Relaxed structures from a DFT study of CH3CH adsorbed on Al/Ni-terminated NiAl(110)

They can include metastable forms and reference structures, such as a clean host or a free molecule. Learned potentials proposed many of the starting structures, and made any amorphous part.

A slab (Al32C2H4Ni32), relaxed in rev-vdW-DF2 with the first 32 atoms held:
70
Lattice="9.9787 0 0 -3.3262 9.408 0 0 0 22.5" pbc="T T F"
Ni 0 0 6
Al 2.495 0 6
Ni 4.989 0 6
Al 7.484 0 6
Al -0.832 2.352 6
Ni 1.663 2.352 6
Al 4.158 2.352 6
Ni 6.652 2.352 6
Ni -1.663 4.704 6
Al 0.832 4.704 6
Ni 3.326 4.704 6
Al 5.821 4.704 6
Al -2.495 7.056 6
Ni 0 7.056 6
Al 2.495 7.056 6
Ni 4.989 7.056 6
Al 0.832 1.176 8.037
Ni 3.326 1.176 8.037
Al 5.821 1.176 8.037
Ni 8.316 1.176 8.037
Ni 0 3.528 8.037
Al 2.495 3.528 8.037
Ni 4.989 3.528 8.037
Al 7.484 3.528 8.037
Al -0.832 5.88 8.037
Ni 1.663 5.88 8.037
Al 4.158 5.88 8.037
Ni 6.653 5.88 8.037
Ni -1.663 8.232 8.037
Al 0.832 8.232 8.037
Ni 3.326 8.232 8.037
Al 5.821 8.232 8.037
Ni 0.011 0.014 10.041
Al 7.487 0.007 10.037
Ni 1.662 2.343 10.02
Ni 6.647 2.357 10.023
Al 9.135 2.361 10.048
Al 0.827 4.702 10.036
Ni 3.326 4.693 10.033
Ni 8.309 4.706 10.021
Ni 4.992 7.063 10.028
Al 4.148 2.333 10.083
Al 5.817 4.707 10.056
Al 2.506 7.045 10.056
Al -2.483 7.074 10.079
Ni 0.019 7.087 10.078
Al -0.831 9.4 10.059
Ni 1.649 9.378 10.062
Ni 8.296 1.189 11.975
Ni 4.994 3.541 11.98
Ni -0.018 3.552 11.971
Ni 1.663 5.829 11.962
Ni 6.648 5.879 11.979
Ni 3.363 8.252 11.956
Ni 3.178 1.144 12.062
Al 0.757 1.244 12.139
Al 5.814 1.192 12.108
Al -0.842 5.865 12.114
Ni -1.72 8.273 12.066
Al 2.491 3.514 12.152
Al 7.471 3.537 12.165
Al 4.156 5.882 12.159
Al 0.947 8.154 12.245
Al 5.804 8.236 12.15
C -0.282 9.132 13.487
H -1.275 8.581 13.728
C 3.447 0.22 14.876
H 4.436 0.701 14.863
H 2.728 0.953 15.279
H 0.166 8.785 15.588

A slab (Al32C2H4Ni32), relaxed in rev-vdW-DF2 with the first 32 atoms held:
70
Lattice="9.9787 0 0 -3.3262 9.408 0 0 0 22.5" pbc="T T F"
Ni 0 0 6
Al 2.495 0 6
Ni 4.989 0 6
Al 7.484 0 6
Al -0.832 2.352 6
Ni 1.663 2.352 6
Al 4.158 2.352 6
Ni 6.652 2.352 6
Ni -1.663 4.704 6
Al 0.832 4.704 6
Ni 3.326 4.704 6
Al 5.821 4.704 6
Al -2.495 7.056 6
Ni 0 7.056 6
Al 2.495 7.056 6
Ni 4.989 7.056 6
Al 0.832 1.176 8.037
Ni 3.326 1.176 8.037
Al 5.821 1.176 8.037
Ni 8.316 1.176 8.037
Ni 0 3.528 8.037
Al 2.495 3.528 8.037
Ni 4.989 3.528 8.037
Al 7.484 3.528 8.037
Al -0.832 5.88 8.037
Ni 1.663 5.88 8.037
Al 4.158 5.88 8.037
Ni 6.653 5.88 8.037
Ni -1.663 8.232 8.037
Al 0.832 8.232 8.037
Ni 3.326 8.232 8.037
Al 5.821 8.232 8.037
Al 4.16 2.357 10.05
Ni -1.66 4.715 10.018
Al 0.841 4.72 10.032
Ni 3.33 4.701 10.031
Ni 0.007 7.056 10.019
Al 2.487 7.052 10.043
Ni 4.97 7.053 10.031
Al 7.479 7.053 10.042
Ni 1.659 9.406 10.027
Al 4.157 9.401 10.05
Ni 0.019 0 10.067
Al 2.496 0.009 10.053
Ni 6.68 2.325 10.068
Al 9.148 2.343 10.098
Ni 1.641 2.352 10.069
Al 5.824 4.699 10.055
Ni 0.025 3.634 11.944
Ni -1.652 8.209 11.924
Ni 8.234 1.14 12.049
Ni 3.329 1.201 11.973
Ni 4.977 3.541 11.982
Ni 1.655 5.895 11.979
Ni 6.63 5.905 11.977
Ni 3.276 8.207 11.959
Al 7.476 3.564 12.126
Al 5.78 8.241 12.136
Al 5.781 1.182 12.15
Al 2.492 3.55 12.178
Al -0.848 5.904 12.169
Al 4.143 5.885 12.176
Al 0.811 8.243 12.16
Al 0.864 1.216 12.271
C 9.432 0.581 13.585
H 6.406 8.947 13.9
H 8.879 2.349 14.736
C 8.992 1.265 14.878
H 8.03 0.871 15.247
H -0.238 1.107 15.673

A slab (Al32C2H4Ni32), relaxed in rev-vdW-DF2 with the first 32 atoms held:
70
Lattice="9.9787 0 0 -3.3262 9.408 0 0 0 22.5" pbc="T T F"
Ni 0 0 6
Al 2.495 0 6
Ni 4.989 0 6
Al 7.484 0 6
Al -0.832 2.352 6
Ni 1.663 2.352 6
Al 4.158 2.352 6
Ni 6.652 2.352 6
Ni -1.663 4.704 6
Al 0.832 4.704 6
Ni 3.326 4.704 6
Al 5.821 4.704 6
Al -2.495 7.056 6
Ni 0 7.056 6
Al 2.495 7.056 6
Ni 4.989 7.056 6
Al 0.832 1.176 8.037
Ni 3.326 1.176 8.037
Al 5.821 1.176 8.037
Ni 8.316 1.176 8.037
Ni 0 3.528 8.037
Al 2.495 3.528 8.037
Ni 4.989 3.528 8.037
Al 7.484 3.528 8.037
Al -0.832 5.88 8.037
Ni 1.663 5.88 8.037
Al 4.158 5.88 8.037
Ni 6.653 5.88 8.037
Ni -1.663 8.232 8.037
Al 0.832 8.232 8.037
Ni 3.326 8.232 8.037
Al 5.821 8.232 8.037
Al 2.497 0.008 10.037
Ni 5 0.015 10.041
Ni 6.65 2.344 10.02
Ni 1.657 2.357 10.023
Al 4.145 2.362 10.048
Ni 3.319 4.706 10.021
Al 5.816 4.703 10.037
Ni 8.315 4.694 10.033
Ni 0.002 7.063 10.028
Al 9.136 2.334 10.082
Al 0.827 4.708 10.056
Al -2.484 7.046 10.056
Al 2.506 7.074 10.079
Ni 5.008 7.088 10.079
Al 4.157 9.4 10.058
Ni 6.637 9.379 10.063
Ni 3.305 1.19 11.975
Ni 0.003 3.542 11.979
Ni 4.97 3.552 11.971
Ni 6.65 5.831 11.962
Ni 1.658 5.88 11.978
Ni -1.628 8.253 11.957
Ni 8.165 1.145 12.059
Al 0.823 1.193 12.108
Al 5.745 1.244 12.138
Al 4.146 5.866 12.114
Ni 3.268 8.273 12.067
Al 2.481 3.538 12.165
Al 7.479 3.516 12.151
Al -0.835 5.883 12.159
Al 0.814 8.237 12.15
Al 5.935 8.157 12.249
C 4.701 9.136 13.485
H 3.711 8.581 13.727
C 8.42 0.238 14.872
H 9.396 0.745 14.856
H 7.683 0.954 15.275
H 5.161 8.806 15.587

A slab (Al32C2H4Ni32), relaxed in rev-vdW-DF2 with the first 32 atoms held:
70
Lattice="9.9787 0 0 -3.3262 9.408 0 0 0 22.5" pbc="T T F"
Ni 0 0 6
Al 2.495 0 6
Ni 4.989 0 6
Al 7.484 0 6
Al -0.832 2.352 6
Ni 1.663 2.352 6
Al 4.158 2.352 6
Ni 6.652 2.352 6
Ni -1.663 4.704 6
Al 0.832 4.704 6
Ni 3.326 4.704 6
Al 5.821 4.704 6
Al -2.495 7.056 6
Ni 0 7.056 6
Al 2.495 7.056 6
Ni 4.989 7.056 6
Al 0.832 1.176 8.037
Ni 3.326 1.176 8.037
Al 5.821 1.176 8.037
Ni 8.316 1.176 8.037
Ni 0 3.528 8.037
Al 2.495 3.528 8.037
Ni 4.989 3.528 8.037
Al 7.484 3.528 8.037
Al -0.832 5.88 8.037
Ni 1.663 5.88 8.037
Al 4.158 5.88 8.037
Ni 6.653 5.88 8.037
Ni -1.663 8.232 8.037
Al 0.832 8.232 8.037
Ni 3.326 8.232 8.037
Al 5.821 8.232 8.037
Al 7.493 0.006 10.043
Ni 6.639 2.353 10.038
Al 0.829 4.694 10.043
Ni 3.322 4.69 10.041
Ni 8.31 4.716 10.038
Al 2.517 7.04 10.046
Ni 0.01 7.059 10.035
Ni 5.001 7.064 10.041
Al -0.825 9.404 10.036
Ni 1.664 9.398 10.034
Ni 1.676 2.33 10.051
Al 4.149 2.335 10.089
Al 9.13 2.364 10.054
Al 5.816 4.707 10.06
Al -2.482 7.07 10.089
Ni -3.301 9.403 10.051
Ni 8.268 1.182 11.984
Ni 4.987 3.54 11.987
Ni -0.022 3.571 11.985
Ni 1.655 5.851 11.961
Ni 6.641 5.877 11.986
Ni 3.352 8.249 11.961
Ni 3.227 1.086 12.088
Al 0.723 1.253 12.109
Al 0.906 8.18 12.095
Ni -1.611 8.356 12.087
Al 5.785 1.182 12.152
Al 2.49 3.514 12.163
Al 7.468 3.539 12.168
Al -0.85 5.912 12.152
Al 4.152 5.884 12.163
Al 5.833 8.241 12.163
C -0.406 9.105 13.508
H 0.466 8.491 13.914
H 1.395 0.768 14.677
C 2.284 0.138 14.825
H 3.002 0.716 15.433
H -1.353 8.67 15.421

A slab (Al32C2H4Ni32), relaxed in rev-vdW-DF2 with the first 32 atoms held:
70
Lattice="9.9787 0 0 -3.3262 9.408 0 0 0 22.5" pbc="T T F"
Ni 0 0 6
Al 2.495 0 6
Ni 4.989 0 6
Al 7.484 0 6
Al -0.832 2.352 6
Ni 1.663 2.352 6
Al 4.158 2.352 6
Ni 6.652 2.352 6
Ni -1.663 4.704 6
Al 0.832 4.704 6
Ni 3.326 4.704 6
Al 5.821 4.704 6
Al -2.495 7.056 6
Ni 0 7.056 6
Al 2.495 7.056 6
Ni 4.989 7.056 6
Al 0.832 1.176 8.037
Ni 3.326 1.176 8.037
Al 5.821 1.176 8.037
Ni 8.316 1.176 8.037
Ni 0 3.528 8.037
Al 2.495 3.528 8.037
Ni 4.989 3.528 8.037
Al 7.484 3.528 8.037
Al -0.832 5.88 8.037
Ni 1.663 5.88 8.037
Al 4.158 5.88 8.037
Ni 6.653 5.88 8.037
Ni -1.663 8.232 8.037
Al 0.832 8.232 8.037
Ni 3.326 8.232 8.037
Al 5.821 8.232 8.037
Ni 0.002 0.009 10.014
Al 2.49 0.002 10.037
Ni 4.977 0.021 10.042
Al -0.833 2.366 10.037
Ni 1.641 2.37 10.016
Al 4.154 2.355 10.045
Ni -1.666 4.71 10.033
Al 0.825 4.706 10.045
Ni 3.322 4.701 10.022
Al 5.828 4.7 10.047
Ni 6.646 2.317 10.077
Al -2.491 7.06 10.053
Ni 0.023 7.063 10.053
Al 2.494 7.061 10.057
Ni 4.969 7.063 10.07
Al 4.137 9.393 10.108
Ni 3.264 1.204 11.917
Ni 8.373 1.23 11.945
Ni 0.004 3.536 11.979
Ni 4.995 3.52 11.966
Ni 1.654 5.836 11.958
Ni 6.677 5.869 11.975
Ni -1.623 8.24 11.974
Al 4.191 5.805 12.143
Ni 3.37 8.068 12.073
Al 5.883 8.232 12.117
Al 0.83 1.178 12.168
Al 2.494 3.524 12.163
Al 7.493 3.532 12.173
Al -0.818 5.884 12.172
Al 0.865 8.261 12.173
Al 5.784 1.217 12.281
C 2.299 9.06 13.566
H 3.34 8.701 13.837
H 0.49 9.392 14.778
C 1.518 9.017 14.889
H 1.463 7.995 15.302
H 5.344 0.241 15.642
